Relaxed structures from a DFT study of the reaction Si-O + H2S → Si-SH + H-O of one molecule with one Si-O bond in amorphous SiO2

They can include metastable forms, forms that only their symmetry keeps from distorting, and reference structures, such as a clean host or a free molecule. Many lattices were held, and may come from another functional. Learned potentials proposed many of the starting structures, and made any amorphous part.

A cell of the film after the reaction (2 H, 72 O, 1 S and 36 Si atoms), relaxed in r2SCAN+rVV10:
111
Lattice="11.5768 0.2785 -0.1733 0.2785 11.6497 -0.3982 -0.1733 -0.3982 12.0152" pbc="T T T"
O 2.897 7.364 -0.123
O 5.199 8.869 -0.061
Si 1.293 7.056 -0.034
Si 5.633 3.246 0.115
O 0.34 8.389 0.059
Si 11.216 0.494 0.262
H 8.153 3.395 0.312
Si 0.355 3.163 0.502
Si 3.874 8.354 0.734
O 10.879 10.964 0.783
O 11.449 1.979 0.85
O 1.908 3.388 0.901
O 9.426 8.631 0.933
O 2.966 9.713 0.874
S 7.411 2.485 0.97
O 10.964 4.528 1.006
Si 10.903 9.353 0.968
O 4.528 3.874 1.149
H 4.75 0.332 1.257
O 1.133 6.375 1.406
O 5.28 0.954 1.789
Si 3.125 3.643 1.936
O 7.12 7.595 2
O 9.374 6.236 2.094
O 4.433 7.666 2.09
Si 8.73 7.714 2.11
Si 10.48 5.113 2.422
O 11.382 9.169 2.513
O 3.269 2.34 2.891
O 2.76 4.929 2.859
Si 1.54 5.993 2.91
Si 5.819 7.92 2.927
Si 4.612 1.478 3.171
O 9.888 3.89 3.249
O 5.85 9.506 3.248
O 0.152 5.381 3.487
O 9.083 8.407 3.545
O 5.713 2.452 3.846
O 1.944 7.269 3.803
Si 10.446 9.227 3.848
O 4.191 0.167 4.035
O 10.03 10.723 4.243
O 5.856 7.014 4.267
Si 5.407 10.656 4.277
O 9.442 1.675 4.466
Si 9.432 3.284 4.644
O 7.901 3.784 4.835
O 6.73 11.42 4.783
O 11.341 8.511 4.978
Si 6.38 3.283 5.057
Si 1.368 8.014 5.122
O 2.073 9.465 5.241
O 5.498 4.603 5.363
Si 9.672 0.436 5.468
O 4.632 9.95 5.503
Si 5.677 6.192 5.653
O 10.441 3.731 5.859
Si 3.187 10.143 6.189
O 11.04 0.665 6.301
O 6.444 2.244 6.301
Si 6.854 0.691 6.441
O 4.346 6.74 6.399
O 1.699 7.076 6.377
O 8.453 0.453 6.556
O 6.966 6.381 6.626
O 2.632 0.062 6.82
Si 2.941 6.431 7.152
O 2.708 4.848 7.26
Si 10.269 3.92 7.479
O 8.982 4.863 7.548
O 3.147 9.444 7.63
O 6.042 0.203 7.749
O 3.262 2.394 7.784
Si 11.038 1.103 7.862
Si 7.899 5.979 7.89
Si 2.518 1.009 8.116
O 10.091 2.413 8.082
O 7.299 9.596 8.268
O 10.783 11.453 8.262
Si 3.222 3.865 8.43
O 11.439 4.609 8.389
O 8.652 7.322 8.417
O 0.959 1.231 8.47
O 2.936 7.071 8.65
Si 6.909 11.123 8.651
O 4.678 4.336 8.909
Si 3.373 8.6 8.967
O 7.061 5.312 9.085
Si 8.212 8.644 9.221
O 4.944 8.616 9.331
O 3.221 0.371 9.418
Si 9.701 11.178 9.425
O 7.998 0.207 9.494
O 2.212 3.906 9.688
O 9.481 9.568 9.671
Si 5.744 4.979 9.928
O 5.858 11.217 9.861
Si 0.661 4.251 9.985
O 2.537 9.226 10.198
O 7.272 8.209 10.486
O 5.276 6.367 10.582
Si 5.686 7.92 10.591
Si 4.246 0.38 10.652
O 0.626 5.677 10.79
O 0.064 3.053 10.918
O 9.977 0.293 11.106
O 4.61 1.851 11.155
O 6.034 4 11.154
Si 2.552 10.172 11.517
O 1.181 10.978 11.52
O 3.793 11.221 11.457

A cell of the film with the gas or its products, at a minimum along the reaction's path (2 H, 72 O, 1 S and 36 Si atoms), relaxed in r2SCAN+rVV10:
111
Lattice="11.3752 -0.1831 0.0838 -0.1831 11.777 0.3769 0.0838 0.3769 11.9592" pbc="T T T"
Si 6.578 1.871 0.246
O 2.497 0.196 0.284
Si 2.997 10.511 0.51
O 10.929 10.879 0.632
Si 1.851 1.626 0.692
O 5.29 1.673 1.208
O 7.772 2.429 1.159
Si 3.967 5.614 1.324
O 0.419 1.661 1.43
O 4.62 4.177 1.651
Si 9.686 5.609 1.74
O 2.83 2.308 1.777
O 2.487 5.783 1.927
O 4.992 6.683 1.932
O 9.208 9.601 1.916
O 3.545 9.99 1.92
O 11.252 5.324 2.024
Si 4.36 2.656 2.106
Si 10.645 10.296 2.127
O 6.969 8.302 2.289
O 8.778 4.457 2.416
O 9.301 7.009 2.397
O 0.369 9.401 2.531
Si 8.331 2.919 2.584
Si 8.53 8.372 2.681
Si 10.99 1.24 2.885
O 9.576 1.968 2.89
Si 1.181 5.766 2.864
Si 5.787 7.486 3.047
O 10.589 11.415 3.303
Si 3.804 9.749 3.475
O 4.668 2.513 3.695
O 1.038 7.159 3.676
O 7.259 2.753 3.786
O 4.791 8.512 3.769
O 1.323 4.519 3.899
Si 0.961 8.758 3.902
O 0.413 2.023 4.077
O 4.563 11.049 4.07
O 6.466 6.554 4.182
O 8.751 8.666 4.243
O 2.407 9.419 4.207
Si 5.958 2.355 4.672
Si 0.44 3.49 4.773
O 10.325 3.938 5.001
O 7.085 10.516 5.023
O 0.046 9.128 5.165
O 5.992 0.863 5.289
Si 5.6 11.085 5.317
O 8.73 6.039 5.374
S 3.366 5.871 5.549
Si 8.067 9.346 5.524
H 3.675 4.566 5.592
Si 7.234 6.632 5.604
O 5.872 3.296 5.988
Si 9.497 4.8 6.083
O 7.243 8.129 6.222
O 1.048 3.304 6.255
H 4.447 6.199 6.271
O 9.249 9.867 6.481
O 5.01 10.101 6.459
O 8.365 3.844 6.741
O 6.508 5.711 6.717
Si 10.781 9.358 6.665
Si 6.792 4.137 7.017
O 2.748 11.073 7.147
O 10.501 5.39 7.196
O 0.165 10.777 7.273
O 2.98 8.459 7.421
Si 3.782 9.882 7.472
Si 0.702 2.563 7.633
O 10.813 8.049 7.603
O 1.583 1.228 7.77
O 10.5 1.906 7.836
Si 1.437 11.408 8.032
O 1.316 6.483 8.137
Si 11.088 6.557 8.148
O 6.491 3.87 8.57
Si 2.539 7.425 8.614
O 0.996 3.535 8.894
O 4.338 10.001 8.962
O 3.884 6.684 9.133
Si 9.999 1.262 9.24
O 8.413 0.952 9.337
O 1.648 10.748 9.494
O 10.306 6.493 9.565
O 1.903 8.187 9.904
O 10.604 11.649 9.915
Si 6.898 4.465 10.026
O 6.52 10.686 10.117
O 8.513 4.659 10.16
O 6.166 5.897 10.249
Si 0.43 3.383 10.412
Si 4.84 6.81 10.448
Si 5.113 9.94 10.351
O 10.513 2.206 10.459
Si 1.3 9.536 10.508
Si 9.832 5.453 10.704
O 5.262 8.363 10.736
O 11.062 9.298 10.849
Si 7.561 11.693 10.8
O 11.157 4.567 11.029
O 6.363 3.358 11.072
Si 10.327 10.704 11.21
O 1.675 2.877 11.312
O 8.724 10.719 11.375
O 4.329 10.839 11.444
O 7.054 0.816 11.572
O 3.985 6.238 11.694
O 1.998 9.82 11.93
O 9.459 6.132 12.117

A cell of the film with the gas or its products, at a minimum along the reaction's path (2 H, 72 O, 1 S and 36 Si atoms), relaxed in r2SCAN+rVV10:
111
Lattice="11.3752 -0.1831 0.0838 -0.1831 11.777 0.3769 0.0838 0.3769 11.9592" pbc="T T T"
O 2.763 0.338 0.185
Si 6.644 1.703 0.378
Si 3.033 10.553 0.491
Si 2.01 1.61 0.862
O 10.876 10.898 0.851
Si 3.828 5.635 1.142
O 7.966 1.974 1.244
O 5.408 1.736 1.415
O 4.613 7.026 1.415
O 4.745 4.385 1.635
Si 9.664 5.567 1.674
O 3.006 2.508 1.763
O 7.057 8.212 1.784
O 0.902 1.206 1.947
O 2.427 5.622 1.924
O 11.201 5.186 2.022
O 3.331 10.069 1.986
O 8.676 4.361 2.104
Si 4.52 2.864 2.163
O 9.283 9.497 2.158
Si 5.754 7.503 2.437
Si 10.64 10.319 2.359
Si 8.505 2.811 2.511
O 9.329 6.899 2.489
Si 8.451 8.224 2.627
O 9.969 2.2 2.717
O 0.485 9.533 2.709
Si 1.119 5.651 2.865
Si 11.122 1.176 3.132
O 6.41 6.227 3.175
O 5.023 8.569 3.426
Si 3.848 9.691 3.441
O 10.393 11.421 3.546
O 1.016 7.088 3.603
O 4.903 2.834 3.748
H 5.832 5.628 3.673
O 7.526 2.628 3.807
O 1.252 4.477 3.991
Si 1.051 8.661 3.956
O 4.51 10.988 4.141
O 8.199 8.379 4.196
O 2.582 9.111 4.27
O 0.284 2.021 4.434
Si 6.169 2.425 4.699
Si 0.264 3.585 4.918
O 10.18 4.146 4.911
H 4.551 7.338 4.958
O 7.005 10.469 5.121
O 5.972 0.913 5.241
O 0.133 8.955 5.242
O 8.08 5.832 5.362
Si 5.553 11.116 5.377
Si 7.869 9.177 5.532
S 4.738 6.188 5.624
Si 9.305 4.959 6.009
O 6.221 3.328 6.058
Si 6.787 6.509 6.156
O 9.202 9.678 6.274
O 0.693 3.539 6.481
O 7.082 8.075 6.451
Si 10.75 9.399 6.605
O 4.975 10.201 6.582
O 10.286 5.934 6.843
O 8.622 3.851 6.991
O 0.033 10.971 7.01
O 2.674 11.116 7.098
Si 7.033 3.971 7.313
O 6.736 5.574 7.484
O 2.931 8.528 7.452
Si 3.707 9.96 7.54
O 1.486 1.286 7.652
Si 0.538 2.579 7.766
O 10.857 8.334 7.815
Si 1.304 11.468 7.879
O 10.378 1.847 8.037
O 1.202 6.555 7.98
Si 10.986 6.739 8.051
Si 2.427 7.445 8.565
O 6.671 3.429 8.782
O 3.715 6.566 8.998
O 0.924 3.388 9.116
O 4.211 10.104 9.06
O 1.407 10.686 9.287
O 10.233 6.452 9.445
O 8.328 0.81 9.482
Si 9.886 1.236 9.451
O 1.816 8.183 9.894
Si 6.891 4.313 10.145
O 5.957 5.639 10.201
O 6.547 10.441 10.177
O 10.581 11.698 10.184
O 8.455 4.727 10.267
Si 4.668 6.611 10.312
Si 1.207 9.573 10.437
Si 5.084 9.778 10.367
O 10.293 2.263 10.645
Si 0.273 3.357 10.608
O 5.14 8.161 10.568
Si 9.797 5.533 10.692
Si 7.481 11.521 10.917
O 11.016 9.309 10.987
O 11.092 4.628 11.068
O 6.483 3.294 11.314
Si 10.291 10.698 11.432
O 3.724 6.022 11.502
O 6.856 0.637 11.625
O 4.45 10.614 11.599
O 8.682 10.655 11.584
O 1.386 2.86 11.658
O 1.973 10.021 11.782
O 9.515 6.326 12.07

A cell of the film after the reaction (2 H, 72 O, 1 S and 36 Si atoms), relaxed in r2SCAN+rVV10:
111
Lattice="11.3752 -0.1831 0.0838 -0.1831 11.777 0.3769 0.0838 0.3769 11.9592" pbc="T T T"
O 2.774 0.316 0.213
Si 6.642 1.728 0.373
Si 3.037 10.529 0.529
O 10.894 10.936 0.806
Si 2.027 1.607 0.854
O 7.973 2.083 1.201
Si 3.877 5.62 1.205
O 5.43 1.716 1.436
O 4.729 6.969 1.477
O 4.776 4.357 1.695
Si 9.68 5.588 1.659
O 3.019 2.498 1.763
O 0.886 1.236 1.916
O 7.04 8.286 1.861
O 11.208 5.202 2.019
O 2.456 5.654 1.959
O 3.308 10.035 2.027
O 9.277 9.557 2.07
Si 4.53 2.829 2.197
O 8.63 4.451 2.189
Si 10.633 10.372 2.317
O 9.31 6.944 2.409
Si 8.497 2.858 2.511
Si 5.765 7.553 2.543
Si 8.484 8.296 2.615
O 9.977 2.276 2.682
O 0.448 9.571 2.709
Si 1.127 5.679 2.874
Si 11.107 1.22 3.097
H 7.071 5.753 3.144
O 6.396 6.37 3.465
O 4.965 8.558 3.503
Si 3.794 9.676 3.504
O 10.347 11.477 3.493
O 0.97 7.12 3.592
O 7.518 2.628 3.791
O 4.889 2.748 3.78
O 1.242 4.502 3.995
Si 0.985 8.691 3.967
O 8.409 8.428 4.2
O 4.464 10.974 4.196
O 2.5 9.15 4.317
O 0.283 2.031 4.405
Si 6.178 2.38 4.71
Si 0.272 3.586 4.915
O 10.174 4.112 4.934
O 6.98 10.389 5.073
O 6.036 0.859 5.237
O 0.026 8.972 5.228
O 8.06 5.736 5.293
S 4.649 6.061 5.425
Si 5.556 11.072 5.392
Si 7.86 9.12 5.526
Si 9.293 4.942 6.014
Si 6.684 6.403 5.987
O 6.256 3.248 6.077
O 7 7.971 6.284
O 9.115 9.623 6.405
O 0.731 3.523 6.467
Si 10.693 9.384 6.637
O 4.999 10.202 6.641
H 4.284 5.837 6.7
O 10.279 5.952 6.806
O 8.621 3.877 7.046
O -0.006 10.956 7.023
O 2.647 11.056 7.086
Si 7.016 3.974 7.309
O 6.673 5.57 7.399
O 2.97 8.49 7.497
O 1.492 1.253 7.636
Si 3.711 9.941 7.566
Si 0.562 2.558 7.747
O 10.887 8.316 7.834
Si 1.287 11.431 7.873
O 10.393 1.851 8.013
O 1.205 6.53 7.993
Si 10.987 6.716 8.039
Si 2.421 7.421 8.599
O 6.637 3.449 8.779
O 3.7 6.526 9.044
O 0.957 3.367 9.094
O 4.179 10.127 9.098
O 1.4 10.659 9.287
Si 9.896 1.229 9.421
O 10.216 6.401 9.418
O 8.331 0.829 9.464
O 1.806 8.157 9.923
Si 6.875 4.312 10.144
O 10.573 11.673 10.131
O 5.984 5.667 10.203
O 6.531 10.469 10.178
O 8.453 4.671 10.277
Si 4.679 6.614 10.345
Si 5.076 9.793 10.388
Si 1.209 9.56 10.451
O 10.332 2.232 10.628
Si 0.307 3.333 10.585
O 5.132 8.172 10.572
Si 9.801 5.481 10.669
Si 7.485 11.542 10.903
O 11.11 4.599 11.045
O 11.017 9.303 10.999
O 6.419 3.303 11.306
Si 10.293 10.704 11.405
O 6.891 0.663 11.629
O 1.433 2.852 11.629
O 3.775 6.024 11.563
O 8.685 10.664 11.553
O 4.465 10.599 11.651
O 1.984 10.008 11.79
O 9.518 6.272 12.048

A cell of the film with the gas or its products, at a minimum along the reaction's path (2 H, 72 O, 1 S and 36 Si atoms), relaxed in r2SCAN+rVV10:
111
Lattice="11.7281 0.0129 -0.0083 0.0129 11.4017 0.174 -0.0083 0.174 11.5722" pbc="T T T"
O 2.461 0.531 0.311
Si 3.383 1.849 0.255
Si 2.38 10.324 0.253
O 3.603 5.333 0.375
Si 5.208 5.405 0.513
O 0.815 9.952 0.456
O 8.786 6.462 0.751
O 7.788 11.168 0.899
O 11.318 3.321 1.002
O 3.24 9.47 1.337
O 10.954 7.971 1.377
O 5.88 9.369 1.561
O 3.894 2.443 1.683
Si 9.452 7.502 1.794
O 8.488 8.791 1.928
Si 7.364 9.949 1.88
O 5.417 5.637 2.109
Si 4.495 9.814 2.299
Si 0.07 3.631 2.511
O 4.457 11.406 2.461
O 1.571 3.09 2.72
Si 4.546 1.492 2.826
O 0.053 5.211 2.946
O 6.121 1.745 3.103
O 9.63 6.666 3.171
O 7.217 10.636 3.344
O 8.736 1.306 3.366
O 10.781 2.862 3.455
Si 4.831 5.515 3.633
Si 7.265 0.745 3.705
O 3.688 4.383 3.718
O 4.367 9.276 3.799
Si 2.659 3.164 3.924
H 7.88 6.912 3.922
Si 10.877 6.037 4.008
O 3.575 1.815 4.085
Si 9.413 2.535 4.18
O 8.272 3.697 4.173
O 4.133 6.799 4.319
H 7.92 8.773 4.431
O 6.127 5.185 4.53
S 7.131 7.723 4.665
O 11.516 7.287 4.83
Si 4.059 8.258 5.001
O 10.424 4.99 5.172
O 7.046 0.677 5.301
O 1.765 3.296 5.266
Si 7.237 4.312 5.267
O 2.557 8.587 5.542
O 9.752 2.117 5.699
O 6.388 3.149 5.985
O 9.667 8.878 5.993
Si 10.918 7.877 6.234
O 4.971 8.475 6.336
O 8.116 5.11 6.378
Si 6.679 1.666 6.523
Si 9.714 5.235 6.629
Si 2.085 3.636 6.801
O 2.302 5.245 6.874
O 9.38 11.144 6.912
Si 9.403 1.297 7.048
O 0.399 8.594 7.023
O 10.231 6.685 7.099
Si 2.009 8.759 7.054
O 7.196 9.594 7.145
Si 8.822 9.666 7.133
O 5.355 1.12 7.216
O 3.435 2.918 7.262
O 7.927 1.739 7.553
Si 5.788 8.926 7.654
O 2.403 10.168 7.744
O 0.898 3.191 7.792
O 10.159 4.178 7.753
O 2.717 7.604 7.979
O 10.534 1.627 8.141
Si 4.366 1.981 8.158
Si 2.245 6.089 8.243
Si 11.156 3.095 8.418
O 4.901 9.971 8.537
O 9.295 9.132 8.589
O 0.701 6.151 8.732
O 6.106 7.677 8.659
O 3.48 0.824 8.866
Si 3.451 10.602 8.914
O 5.275 2.953 9.104
O 3.061 5.307 9.407
O 7.857 6.131 9.924
O 11.213 3.279 10.015
O 8.45 11.223 10.01
Si 6.8 7.363 10.092
Si 8.856 9.647 10.051
O 10.411 6.202 10.343
Si 0.246 6.433 10.25
O 2.916 10.094 10.354
Si 5.844 2.772 10.621
O 7.61 8.719 10.562
O 7.282 2.062 10.675
O 0.544 7.967 10.659
Si 2.586 4.837 10.9
O 2.627 3.22 11.023
Si 9.016 5.757 10.985
O 10.142 9.561 11.007
Si 8.291 0.871 11.076
O 4.817 1.65 11.193
O 1.114 5.437 11.195
O 5.767 6.852 11.24
O 9.092 4.185 11.328
Si 10.323 3.115 11.359
O 5.824 4.186 11.45
O 9.685 1.624 11.461
Si 11.491 8.974 11.66

A cell of the film with the gas or its products, at a minimum along the reaction's path (2 H, 72 O, 1 S and 36 Si atoms), relaxed in r2SCAN+rVV10:
111
Lattice="11.7281 0.0129 -0.0083 0.0129 11.4017 0.174 -0.0083 0.174 11.5722" pbc="T T T"
O 9.65 1.574 0.05
O 9.137 4.166 0.083
O 2.566 0.501 0.236
Si 3.493 1.814 0.209
O 3.63 5.328 0.297
Si 2.341 10.299 0.255
Si 11.461 8.799 0.398
Si 5.229 5.421 0.458
O 0.762 10.031 0.555
O 7.438 0.251 0.703
O 8.66 6.711 0.835
O 11.396 3.302 1.152
O 5.775 9.589 1.343
O 8.423 9.288 1.369
O 3.162 9.461 1.388
O 3.904 2.426 1.661
O 10.706 8.216 1.732
Si 7.205 10.271 1.661
Si 9.092 7.884 1.883
O 5.403 5.6 2.067
Si 4.46 9.851 2.263
O 4.343 11.413 2.584
Si 0.193 3.476 2.669
Si 4.557 1.521 2.834
O 1.624 2.773 2.856
O 6.144 1.784 3.016
O 9.84 5.717 2.967
H 9.072 5.142 3.147
O 7.158 10.682 3.237
O 0.472 4.99 3.259
O 8.712 1.304 3.517
O 10.8 2.797 3.593
Si 4.816 5.496 3.59
Si 7.21 0.756 3.695
O 3.65 4.383 3.712
S 8.137 7.599 3.746
O 4.626 9.172 3.701
H 7.687 8.855 3.907
Si 2.699 3.118 4.032
O 8.323 3.804 4.096
Si 11.024 5.733 4.097
O 3.725 1.862 4.18
Si 9.388 2.56 4.273
O 4.124 6.787 4.264
O 6.125 5.234 4.495
O 11.335 7.212 4.682
Si 4.187 8.246 4.936
Si 7.261 4.39 5.212
O 6.827 0.621 5.253
O 1.799 3.246 5.364
O 10.596 4.832 5.397
O 2.736 8.746 5.466
O 9.514 2.277 5.857
O 6.483 3.175 5.909
O 9.668 8.925 5.977
Si 10.89 7.878 6.113
O 5.193 8.331 6.21
O 8.139 5.237 6.284
Si 6.483 1.661 6.44
Si 9.712 5.269 6.708
O 0.462 8.568 6.771
O 9.342 11.223 6.834
Si 1.828 3.635 6.917
Si 2.053 8.781 6.933
O 5.043 1.291 6.999
O 1.885 5.255 6.982
Si 9.169 1.329 7.131
O 10.262 6.733 7.082
Si 8.857 9.722 7.125
O 7.24 9.561 7.157
O 7.629 1.551 7.577
O 3.124 2.991 7.586
Si 5.841 8.845 7.609
O 2.356 10.149 7.749
O 0.559 3.115 7.756
O 2.757 7.58 7.801
O 9.944 4.307 7.971
Si 4.216 2.004 8.187
O 10.164 1.715 8.334
Si 2.125 6.181 8.283
O 4.86 9.864 8.439
Si 10.899 3.14 8.553
O 6.15 7.597 8.619
O 9.396 9.286 8.58
O 3.531 0.734 8.928
Si 3.437 10.521 8.915
O 5.231 2.946 9.047
O 0.713 6.532 8.987
O 3.008 5.34 9.352
O 7.936 6.146 10.016
O 11.103 3.35 10.133
Si 6.849 7.365 10.071
Si 8.952 9.654 10.089
O 8.588 11.236 10.206
O 7.399 2.245 10.41
O 7.627 8.76 10.428
O 2.869 10.004 10.356
Si 5.901 2.824 10.525
Si 0.302 6.463 10.544
O 10.459 6.269 10.588
Si 2.633 4.78 10.841
O 2.764 3.167 10.922
O 10.268 9.358 10.953
Si 8.284 1.056 11.06
O 4.967 1.669 11.195
O 1.137 5.248 11.209
Si 9.029 5.888 11.19
O 5.788 6.892 11.218
O 0.669 7.811 11.339
O 5.863 4.227 11.367
Si 10.316 3.223 11.547

A cell of the film after the reaction (2 H, 72 O, 1 S and 36 Si atoms), relaxed in r2SCAN+rVV10:
111
Lattice="11.7281 0.0129 -0.0083 0.0129 11.4017 0.174 -0.0083 0.174 11.5722" pbc="T T T"
O 9.641 1.576 0.056
O 9.132 4.167 0.071
O 2.555 0.511 0.244
Si 3.488 1.821 0.213
O 3.625 5.334 0.297
Si 2.334 10.309 0.256
Si 11.46 8.801 0.389
Si 5.225 5.421 0.46
O 0.758 10.034 0.559
O 7.427 0.248 0.707
O 8.654 6.71 0.834
O 11.391 3.312 1.148
O 8.435 9.297 1.373
O 3.165 9.469 1.38
O 5.783 9.569 1.359
O 3.914 2.435 1.66
O 10.711 8.205 1.721
Si 7.206 10.267 1.669
Si 9.095 7.885 1.876
O 5.402 5.593 2.069
Si 4.46 9.851 2.262
O 4.363 11.419 2.562
Si 0.197 3.488 2.662
Si 4.564 1.524 2.831
O 1.631 2.789 2.84
O 6.149 1.789 3.027
O 9.837 5.691 2.964
H 9.063 5.128 3.156
O 7.16 10.684 3.245
O 0.475 5 3.257
O 8.724 1.302 3.504
O 10.81 2.801 3.587
Si 4.824 5.494 3.595
Si 7.221 0.76 3.696
O 3.662 4.378 3.728
S 8.141 7.596 3.739
O 4.601 9.187 3.709
H 7.743 8.867 3.918
Si 2.7 3.116 4.027
O 8.323 3.787 4.112
Si 11.018 5.729 4.095
O 3.718 1.853 4.172
Si 9.401 2.553 4.27
O 4.134 6.79 4.263
O 6.139 5.237 4.495
O 11.318 7.209 4.684
Si 4.175 8.248 4.938
Si 7.263 4.385 5.222
O 6.856 0.634 5.259
O 1.787 3.241 5.353
O 10.599 4.826 5.397
O 2.717 8.731 5.466
O 9.547 2.258 5.85
O 6.47 3.18 5.923
O 9.643 8.907 5.984
Si 10.875 7.871 6.117
O 5.177 8.34 6.216
O 8.145 5.227 6.295
Si 6.504 1.664 6.451
Si 9.72 5.256 6.711
O 0.444 8.571 6.77
O 9.344 11.211 6.838
Si 1.842 3.634 6.905
Si 2.036 8.779 6.933
O 5.075 1.266 7.02
O 1.894 5.255 6.97
Si 9.196 1.321 7.129
O 10.263 6.722 7.09
Si 8.841 9.716 7.131
O 7.223 9.573 7.162
O 3.162 2.999 7.538
O 7.661 1.571 7.578
Si 5.825 8.855 7.614
O 2.341 10.151 7.742
O 0.595 3.112 7.776
O 2.741 7.583 7.807
O 9.963 4.286 7.966
Si 4.225 2.003 8.177
O 10.202 1.696 8.324
Si 2.119 6.176 8.278
O 4.843 9.872 8.443
Si 10.924 3.127 8.554
O 6.139 7.609 8.626
O 9.376 9.277 8.586
O 3.506 0.748 8.911
Si 3.418 10.532 8.91
O 5.229 2.948 9.046
O 0.701 6.513 8.976
O 3.001 5.336 9.349
O 7.93 6.154 10.013
O 11.107 3.339 10.136
Si 6.841 7.371 10.075
Si 8.942 9.656 10.094
O 8.582 11.239 10.208
O 7.392 2.244 10.414
O 7.617 8.765 10.442
O 2.853 10.02 10.352
Si 5.894 2.824 10.525
Si 0.297 6.465 10.535
O 10.454 6.276 10.588
Si 2.627 4.785 10.842
O 2.758 3.173 10.928
O 10.264 9.365 10.951
Si 8.276 1.056 11.066
O 4.957 1.667 11.188
O 1.132 5.256 11.21
Si 9.023 5.891 11.186
O 5.783 6.892 11.222
O 0.669 7.821 11.314
O 5.856 4.226 11.367
Si 10.311 3.223 11.546

A cell of the film with the gas or its products, at a minimum along the reaction's path (2 H, 72 O, 1 S and 36 Si atoms), relaxed in r2SCAN+rVV10:
111
Lattice="11.5768 0.2785 -0.1733 0.2785 11.6497 -0.3982 -0.1733 -0.3982 12.0152" pbc="T T T"
O 2.918 7.388 -0.107
O 5.207 8.883 -0.08
O 3.601 0.183 -0.039
Si 1.309 7.109 -0.015
Si 5.302 3.287 0.114
O 0.395 8.459 0.078
Si 11.238 0.492 0.217
H 6.494 11.228 0.496
Si 0.342 3.182 0.576
S 7.827 11.171 0.636
Si 3.883 8.409 0.734
O 11.552 1.945 0.848
O 2.964 9.759 0.804
O 10.911 10.991 0.779
O 4.293 4.328 0.86
O 9.515 8.579 0.942
Si 10.943 9.386 0.992
H 7.663 0.856 1.083
O 1.841 3.462 1.089
O 10.904 4.506 1.072
O 5.776 2.218 1.257
O 1.105 6.423 1.417
Si 3.129 3.913 1.93
O 7.146 7.634 1.981
Si 8.757 7.738 2.13
O 4.452 7.777 2.12
O 9.341 6.238 2.168
Si 10.472 5.144 2.48
O 11.389 9.266 2.553
Si 5.131 1.933 2.747
O 3.689 2.67 2.797
O 2.762 5.12 2.941
Si 1.502 6.138 2.945
Si 5.867 7.997 2.928
O 4.854 0.384 3.143
O 5.982 9.574 3.222
O 9.915 3.929 3.344
O 0.139 5.473 3.517
O 9.1 8.463 3.552
O 6.159 2.643 3.763
O 1.877 7.467 3.77
Si 10.44 9.312 3.877
Si 5.495 10.939 3.899
O 5.929 7.111 4.289
O 9.998 10.805 4.266
O 9.385 1.776 4.579
O 6.688 11.604 4.738
Si 9.509 3.379 4.776
O 4.327 10.54 4.942
O 11.329 8.625 5.035
Si 6.524 3.423 5.122
O 8.037 3.982 5.096
Si 1.336 8.017 5.2
O 5.534 4.682 5.325
Si 9.612 0.494 5.53
O 2.122 9.358 5.607
Si 5.674 6.268 5.657
O 10.579 3.802 5.937
O 1.605 6.807 6.229
Si 3.292 10.318 6.155
O 6.432 2.344 6.329
O 4.285 6.817 6.285
O 10.967 0.737 6.374
Si 6.801 0.774 6.454
O 8.386 0.47 6.608
O 6.871 6.402 6.752
O 2.46 0.135 6.926
Si 2.918 6.474 7.096
Si 10.298 4.035 7.536
O 2.902 4.92 7.457
O 9.07 5.053 7.536
O 3.872 9.664 7.533
O 5.975 0.246 7.736
Si 10.93 1.239 7.915
O 3.278 2.438 7.947
Si 7.888 6.032 7.965
O 9.965 2.542 8.116
Si 2.387 1.116 8.193
O 2.81 7.403 8.419
O 7.185 9.67 8.4
O 0.837 1.458 8.481
O 11.485 4.649 8.463
O 8.567 7.417 8.466
Si 3.325 3.902 8.626
O 10.403 -0.04 8.739
Si 6.79 11.211 8.693
Si 3.64 8.724 8.842
O 4.775 4.3 9.194
O 7.178 5.231 9.183
O 5.089 8.207 9.325
Si 8.161 8.729 9.302
O 2.95 0.395 9.512
Si 9.592 11.293 9.489
O 7.868 0.301 9.575
O 9.435 9.671 9.679
O 2.252 3.982 9.826
O 5.652 11.331 9.824
Si 0.687 4.295 10.062
O 2.865 9.415 10.088
Si 5.957 4.838 10.152
O 7.341 8.214 10.613
Si 4.054 0.495 10.668
Si 5.791 7.77 10.711
O 0.614 5.738 10.824
O 5.577 6.188 10.949
O 4.357 2.037 10.989
O 0.097 3.097 10.996
O 9.894 0.383 11.178
O 6.261 3.724 11.313
O 1.124 10.885 11.353
Si 2.596 10.255 11.461
